Relaxed structures: Pm-3m YMg(110) on Fm-3m SrO(100)

2 cells of YMg(110) on 3 of SrO(100), with [001] along [011]; the film is strained by +1.6% and −4.2% in the plane and +1.8% along its normal. The learned potential PET-MAD placed the film on the substrate, for up to three pairs of terminations. DFT then relaxed up to 6 Å on each side of the interface, with the rest of the substrate held and the rest of the film rigid, and the same atoms of each slab alone.

The interface (10 Mg, 21 O, 21 Sr and 10 Y atoms), relaxed in r2SCAN+rVV10:
62
Lattice="3.6408 0 0 0 10.9224 0 0 0 43.2" pbc="T T F"
Sr 3.64 0 6.792
Sr 3.64 3.641 6.792
Sr 3.64 7.282 6.792
O 1.819 1.816 6.862
O 1.819 5.457 6.862
O 1.819 9.098 6.862
O 3.639 0.001 9.343
Sr 1.821 1.822 9.342
O 3.639 3.642 9.343
Sr 1.821 5.463 9.342
O 3.639 7.283 9.343
Sr 1.821 9.104 9.342
Sr 0 0 11.923
O 1.82 1.82 11.923
Sr 0 3.641 11.923
O 1.82 5.461 11.923
Sr 0 7.282 11.923
O 1.82 9.102 11.923
O 0 0 14.497
Sr 1.82 1.82 14.497
O 0 3.641 14.497
Sr 1.82 5.461 14.497
O 0 7.282 14.497
Sr 1.82 9.102 14.497
Sr 0 0 17.072
O 1.82 1.82 17.072
Sr 0 3.641 17.072
O 1.82 5.461 17.072
Sr 0 7.282 17.072
O 1.82 9.102 17.072
Sr 1.822 9.102 19.528
O 0.002 0.067 19.624
O 0.002 7.213 19.62
Sr 1.822 1.821 19.699
Sr 1.822 5.457 19.701
O 0.002 3.638 19.821
O 1.824 9.099 21.844
Sr 0.004 7.451 22.169
Sr 0.003 10.749 22.178
Sr 0.004 3.634 22.494
O 1.825 1.681 22.597
O 1.825 5.593 22.579
Y 1.826 1.268 24.829
Y 1.826 6.011 24.808
Mg 0.008 9.094 25.528
Mg 0.007 3.65 25.916
Mg 0.008 6.55 27.818
Mg 0.008 1.138 27.908
Y 1.829 9.302 28.273
Y 1.829 3.865 28.44
Y 1.829 1.121 30.984
Mg 0.009 3.852 30.984
Y 1.829 6.582 30.984
Mg 0.009 9.313 30.984
Mg 0.009 1.127 33.643
Mg 0.009 6.588 33.643
Y 1.824 3.855 33.76
Y 1.824 9.317 33.76
Y 1.829 1.113 36.291
Y 1.829 6.574 36.291
Mg 0.007 3.844 36.499
Mg 0.007 9.305 36.499

The strained slab of Pm-3m YMg(110) alone (10 Mg and 10 Y atoms), relaxed in r2SCAN+rVV10:
20
Lattice="3.6408 0 0 0 10.9224 0 0 0 25.6" pbc="T T F"
Mg 0.016 3.829 7.215
Mg 0.016 9.29 7.215
Y 1.837 1.099 7.53
Y 1.837 6.56 7.53
Y 1.836 3.834 9.983
Y 1.836 9.295 9.983
Mg 0.016 1.104 10.16
Mg 0.016 6.565 10.16
Y 1.837 1.101 12.803
Mg 0.017 3.832 12.803
Y 1.837 6.562 12.803
Mg 0.017 9.293 12.803
Mg 0.017 1.107 15.461
Mg 0.017 6.569 15.461
Y 1.832 3.836 15.579
Y 1.832 9.297 15.579
Y 1.837 1.093 18.109
Y 1.837 6.554 18.109
Mg 0.015 3.824 18.317
Mg 0.015 9.285 18.317
